Relaxed structures from a DFT study of Fe on Ti's site in TiO2 (P42/mnm)

They can include metastable forms, forms that only their symmetry keeps from distorting, and reference structures, such as a clean host or a free molecule. Many lattices were held, and may come from another functional. Learned potentials proposed many of the starting structures, and made any amorphous part.

A supercell with the defect (1 Fe, 96 O and 47 Ti atoms, charge +1, net moment 3 μB), relaxed in HSE06:
144
Lattice="0 9.1924 8.8595 9.1924 0 -8.8595 0 9.1924 -8.8595" pbc="T T T"
O 7.823 7.823 -14.766
O 8.339 10.066 -13.373
O 8.299 5.495 -13.294
Ti 6.976 6.965 -13.28
O 5.494 8.298 -13.292
O 7.799 7.799 -11.821
Ti 4.629 9.201 -11.813
O 6.019 10.583 -11.83
O 7.797 12.371 -11.822
O 8.302 10.085 -10.361
O 8.294 5.491 -10.335
Ti 6.887 6.875 -10.32
O 5.49 8.295 -10.337
O 3.707 10.092 -10.339
Ti 6.935 11.512 -10.349
O 5.488 12.894 -10.339
O 8.295 14.683 -10.335
O 7.799 3.178 -8.852
Ti 9.185 4.613 -8.855
O 6.001 6.001 -8.863
O 3.178 7.798 -8.85
O 7.789 7.791 -8.865
Ti 0.042 9.22 -8.851
Ti 4.603 9.212 -8.861
Ti 9.17 9.155 -8.852
O 6.003 10.594 -8.861
O 3.185 12.379 -8.856
O 7.787 12.381 -8.865
Ti 4.654 13.831 -8.853
O 7.798 16.991 -8.852
Ti 6.851 2.31 -7.367
O 5.492 3.698 -7.381
O 3.7 5.491 -7.38
O 8.297 5.49 -7.387
Ti 2.333 6.838 -7.364
Ti 6.857 6.887 -7.379
O 5.492 8.295 -7.386
O 3.701 10.085 -7.382
O 8.298 10.082 -7.389
Ti 6.882 11.472 -7.392
Ti 2.352 11.555 -7.427
O 5.489 12.897 -7.381
O 8.298 14.686 -7.38
Ti 6.963 16.172 -7.392
O 8.34 0.873 -7.296
O 0.871 8.342 -7.295
O 5.995 1.411 -5.906
O 3.192 3.192 -5.907
O 7.782 3.202 -5.906
Ti 4.575 4.571 -5.894
Ti 9.189 4.581 -5.909
O 1.412 5.994 -5.906
O 5.998 5.998 -5.907
O 3.203 7.781 -5.907
O 7.788 7.788 -5.907
Ti 4.575 9.193 -5.902
Ti 9.162 9.161 -5.91
Fe 0.077 9.267 -5.914
O 1.326 10.518 -5.908
O 6.004 10.595 -5.907
O 3.142 12.335 -5.906
O 7.788 12.383 -5.906
Ti 9.154 13.766 -5.904
Ti 4.698 13.888 -5.907
O 6.014 15.206 -5.907
Ti 6.865 2.322 -4.45
O 0.876 8.337 -4.516
O 5.491 3.699 -4.434
O 3.7 5.49 -4.432
O 8.295 5.492 -4.428
Ti 2.298 6.877 -4.447
Ti 6.888 6.862 -4.434
O 5.491 8.297 -4.426
O 3.701 10.085 -4.432
O 8.298 10.081 -4.424
Ti 2.362 11.546 -4.38
Ti 6.87 11.493 -4.424
O 0.893 12.893 -4.43
O 5.49 12.897 -4.433
O 3.706 14.683 -4.432
Ti 2.293 16.083 -4.422
O 3.191 3.191 -2.957
Ti 0.02 4.589 -2.957
O 1.391 6.02 -2.97
O 6.002 6.001 -2.95
O 3.178 7.799 -2.962
Ti 0.022 9.242 -2.966
Ti 4.624 9.188 -2.957
Ti 9.155 9.17 -2.97
O 6.004 10.594 -2.951
O 3.187 12.378 -2.958
Ti 0.031 13.802 -2.952
Ti 4.637 13.849 -2.959
O 1.401 15.196 -2.951
O 6.005 15.197 -2.957
Ti 4.553 4.579 -2.922
O 7.791 7.789 -2.949
O 1.399 10.59 -2.948
O 7.787 12.382 -2.948
O 3.188 16.979 -2.948
Ti 2.278 2.279 -1.502
O 0.9 3.706 -1.483
O 3.702 5.488 -1.481
Ti 2.299 6.935 -1.489
Ti 6.877 6.881 -1.492
O 0.892 8.302 -1.498
O 5.491 8.294 -1.478
O 3.706 10.092 -1.471
O 8.302 10.084 -1.456
Ti 6.934 11.491 -1.465
O 0.899 12.9 -1.474
O 5.488 12.894 -1.473
O 3.703 14.68 -1.473
Ti 2.31 16.135 -1.464
O 0.893 17.494 -1.453
Ti 2.282 11.466 -1.445
O 1.397 1.397 -0.006
O 1.403 6.003 -0.003
O 6.004 6.004 0.002
O 3.19 7.787 -0.006
Ti 4.584 9.204 0.004
O 1.401 10.595 -0.003
O 6.021 10.583 0.016
O 3.191 12.384 0.003
Ti 4.577 13.748 -0.035
Ti 0.003 13.812 0
O 1.391 15.212 0.017
O 0.892 3.7 1.478
O 3.705 5.489 1.479
Ti 2.29 6.862 1.469
O 0.889 8.298 1.469
O 5.494 8.298 1.48
O 3.699 10.083 1.474
Ti 2.265 11.488 1.491
O 0.892 12.889 1.475
O 1.403 6.003 2.953
O 3.19 7.788 2.954
Ti 4.569 9.16 2.951
O 1.402 10.595 2.953
O 0.889 8.298 4.435
O 3.698 10.085 4.431
Ti 2.29 11.458 4.423
O 0.891 12.891 4.432
O 1.402 10.593 5.908

A supercell with the defect (1 Fe, 96 O and 47 Ti atoms, charge +1, net moment 5 μB), relaxed in HSE06:
144
Lattice="0 9.1924 8.8595 9.1924 0 -8.8595 0 9.1924 -8.8595" pbc="T T T"
O 7.787 7.787 -14.769
O 8.298 5.483 -13.278
Ti 6.943 6.936 -13.292
O 5.486 8.297 -13.278
O 8.305 10.086 -13.31
Ti 6.897 11.422 -13.294
Ti 9.174 4.556 -11.818
O 7.793 7.79 -11.814
Ti 4.568 9.13 -11.817
Ti 9.172 9.176 -11.803
O 6.002 10.598 -11.819
O 7.792 12.379 -11.819
Ti 9.166 13.742 -11.803
O 8.302 5.483 -10.338
Ti 6.874 6.832 -10.338
O 5.482 8.302 -10.338
O 3.685 10.107 -10.317
O 8.297 10.079 -10.345
Ti 6.864 11.482 -10.343
O 5.494 12.895 -10.345
O 8.291 14.672 -10.339
O 7.785 3.194 -8.86
O 5.999 5.997 -8.859
O 3.198 7.784 -8.86
O 7.788 7.785 -8.86
Ti 9.13 9.128 -8.861
Ti 4.587 9.175 -8.86
O 1.419 10.608 -8.86
O 6.004 10.595 -8.86
O 7.788 12.381 -8.86
Ti 9.142 13.76 -8.858
O 7.739 16.928 -8.859
O 8.329 0.872 -7.455
O 0.871 8.325 -7.456
Ti 6.884 2.35 -7.4
O 5.495 3.698 -7.392
O 3.695 5.489 -7.392
O 8.305 5.484 -7.38
Ti 2.315 6.835 -7.398
Ti 6.852 6.857 -7.374
O 5.484 8.3 -7.381
O 3.685 10.107 -7.401
O 8.296 10.079 -7.374
Ti 6.866 11.472 -7.373
O 5.494 12.895 -7.374
O 8.291 14.672 -7.38
Ti 6.915 16.12 -7.376
Ti 2.425 11.61 -7.306
Ti 0.083 9.267 -5.954
O 6.014 1.392 -5.917
O 3.192 3.191 -5.915
O 7.808 3.174 -5.924
Ti 4.606 4.598 -5.863
Ti 9.166 4.588 -5.896
O 1.395 6.014 -5.918
O 6.002 6.002 -5.918
O 3.175 7.806 -5.925
O 7.792 7.791 -5.905
Ti 4.542 9.141 -5.895
Ti 9.181 9.173 -5.919
O 1.418 10.608 -5.913
O 6.001 10.598 -5.9
O 3.213 12.405 -5.869
O 7.791 12.379 -5.901
Ti 9.144 13.745 -5.907
Ti 4.671 13.852 -5.895
O 6.003 15.193 -5.891
O 0.894 8.302 -4.451
O 5.499 3.71 -4.446
O 3.71 5.496 -4.445
O 8.299 5.485 -4.442
Ti 2.22 6.88 -4.43
Ti 6.943 6.945 -4.418
O 5.485 8.297 -4.44
O 3.7 10.087 -4.428
O 8.304 10.085 -4.408
Ti 6.889 11.412 -4.418
Ti 2.301 11.495 -4.37
O 0.898 12.891 -4.427
O 5.498 12.901 -4.414
O 3.711 14.689 -4.414
O 3.214 3.211 -2.992
Ti 4.664 4.668 -2.963
O 1.407 5.999 -2.958
O 6.003 6.001 -2.969
O 3.188 7.79 -2.958
O 1.403 10.594 -2.953
Ti 4.595 13.792 -2.996
O 7.787 7.787 -2.949
Ti 4.576 9.174 -2.945
O 6.014 10.584 -2.941
O 3.192 12.383 -2.945
O 7.808 12.364 -2.935
O 1.395 15.206 -2.941
O 6.004 15.194 -2.943
O 3.175 16.998 -2.936
Ti 2.433 2.409 -1.554
O 0.918 3.686 -1.46
O 3.707 5.496 -1.486
Ti 2.322 6.904 -1.481
Ti 6.92 6.919 -1.475
O 0.891 8.298 -1.485
O 5.484 8.292 -1.479
O 3.699 10.084 -1.478
Ti 2.274 11.461 -1.457
Ti 6.869 11.537 -1.453
O 0.89 12.888 -1.478
O 5.495 12.89 -1.467
O 3.696 14.682 -1.467
Ti 2.314 16.035 -1.455
O 8.33 10.064 -1.403
O 0.871 17.518 -1.404
O 3.21 3.209 0
Ti 0.058 4.632 0.007
Ti 4.649 4.649 0.001
O 1.405 6.003 -0.001
O 5.986 5.985 -0.001
O 3.191 7.788 0
Fe 9.149 9.148 -0.001
Ti 4.614 9.202 0.005
O 1.406 10.598 0
O 5.995 10.594 0
O 3.192 12.383 0
Ti 4.561 13.75 0.001
O 1.404 15.187 0
O 0.919 3.686 1.458
O 3.708 5.496 1.485
Ti 2.336 6.906 1.494
O 0.89 8.299 1.485
O 5.484 8.292 1.478
O 3.701 10.084 1.478
Ti 2.261 11.479 1.456
O 0.891 12.887 1.477
Ti 4.582 9.202 2.949
O 1.407 5.999 2.959
O 3.189 7.79 2.958
O 1.402 10.595 2.953
Ti 2.229 6.89 4.439
O 3.701 10.089 4.426
Ti 2.31 11.491 4.367
O 0.896 12.891 4.429
O 0.895 8.303 4.451
O 1.418 10.607 5.913
Ti 0.081 9.273 5.954
